Relaxed surfaces of MnPd3Cd2 (P2/m)

Miller indices refer to the conventional cell with roughly a = 4.7 Å, b = 3.0 Å, c = 7.0 Å, beta = 98.0°. A slab's termination, or an adsorbate's site, needn't be the most stable one. Unless it was free, the lattice is the bulk crystal's, which may come from another functional.

A (001) slab with H added as an adsorbate (8 Cd, 1 H, 4 Mn and 12 Pd atoms, net moment 0.3 μB), relaxed in RPBE with the first 16 atoms held:
25
Lattice="5.686 0 0 -2.4363 5.1377 0 0 0 26.2245" pbc="T T F"
Cd 3.895 1.133 5.818
Cd -0.166 3.701 5.818
Pd 1.042 1.139 6.211
Pd 2.667 3.708 6.211
Pd -1.208 2.563 8.281
Pd 0.417 5.131 8.281
Mn 5.656 0.019 8.365
Mn 1.595 2.588 8.365
Pd 0.473 1.499 10.603
Pd 2.097 4.068 10.603
Cd 3.303 1.507 10.657
Cd -0.758 4.076 10.657
Pd 2.096 0.473 13.121
Cd 4.952 0.465 13.068
Cd 0.89 3.033 13.068
Pd 3.721 3.041 13.121
Mn 2.589 1.959 15.341
Pd -0.288 1.978 15.441
Mn -1.472 4.528 15.379
Pd 1.339 4.55 15.441
Pd 1.56 0.87 17.585
Pd 3.132 3.355 17.585
Cd 4.425 0.798 17.897
Cd 0.276 3.421 17.893
H 2.545 1.986 18.614

A (001) slab with H added as an adsorbate (8 Cd, 1 H, 4 Mn and 12 Pd atoms, net moment 0.1 μB), relaxed in RPBE with the first 16 atoms held:
25
Lattice="5.686 0 0 -2.4363 5.1377 0 0 0 26.2245" pbc="T T F"
Cd 3.895 1.133 5.818
Cd -0.166 3.701 5.818
Pd 1.042 1.139 6.211
Pd 2.667 3.708 6.211
Pd -1.208 2.563 8.281
Pd 0.417 5.131 8.281
Mn 5.656 0.019 8.365
Mn 1.595 2.588 8.365
Pd 0.473 1.499 10.603
Pd 2.097 4.068 10.603
Cd 3.303 1.507 10.657
Cd -0.758 4.076 10.657
Pd 2.096 0.473 13.121
Cd 4.952 0.465 13.068
Cd 0.89 3.033 13.068
Pd 3.721 3.041 13.121
Mn 2.559 1.972 15.349
Mn -1.498 4.544 15.342
Pd 1.302 4.568 15.436
Pd -0.299 1.989 15.476
Pd 3.058 3.455 17.486
Pd 1.405 0.882 17.596
Cd 4.259 0.898 17.895
Cd 0.207 3.451 17.909
H 2.118 0.235 18.963

A (001) slab (8 Cd, 4 Mn and 12 Pd atoms), relaxed in RPBE with the first 16 atoms held:
24
Lattice="5.686 0 0 -2.4363 5.1377 0 0 0 26.2245" pbc="T T F"
Cd 3.895 1.133 5.818
Cd -0.166 3.701 5.818
Pd 1.042 1.139 6.211
Pd 2.667 3.708 6.211
Pd -1.208 2.563 8.281
Pd 0.417 5.131 8.281
Mn 5.656 0.019 8.365
Mn 1.595 2.588 8.365
Pd 0.473 1.499 10.603
Pd 2.097 4.068 10.603
Cd 3.303 1.507 10.657
Cd -0.758 4.076 10.657
Pd 2.096 0.473 13.121
Cd 4.952 0.465 13.068
Cd 0.89 3.033 13.068
Pd 3.721 3.041 13.121
Mn 2.604 1.949 15.356
Pd -0.28 1.975 15.446
Mn -1.457 4.518 15.357
Pd 1.345 4.544 15.446
Pd 1.535 0.828 17.513
Pd 3.159 3.396 17.513
Cd 4.367 0.834 17.914
Cd 0.305 3.403 17.914
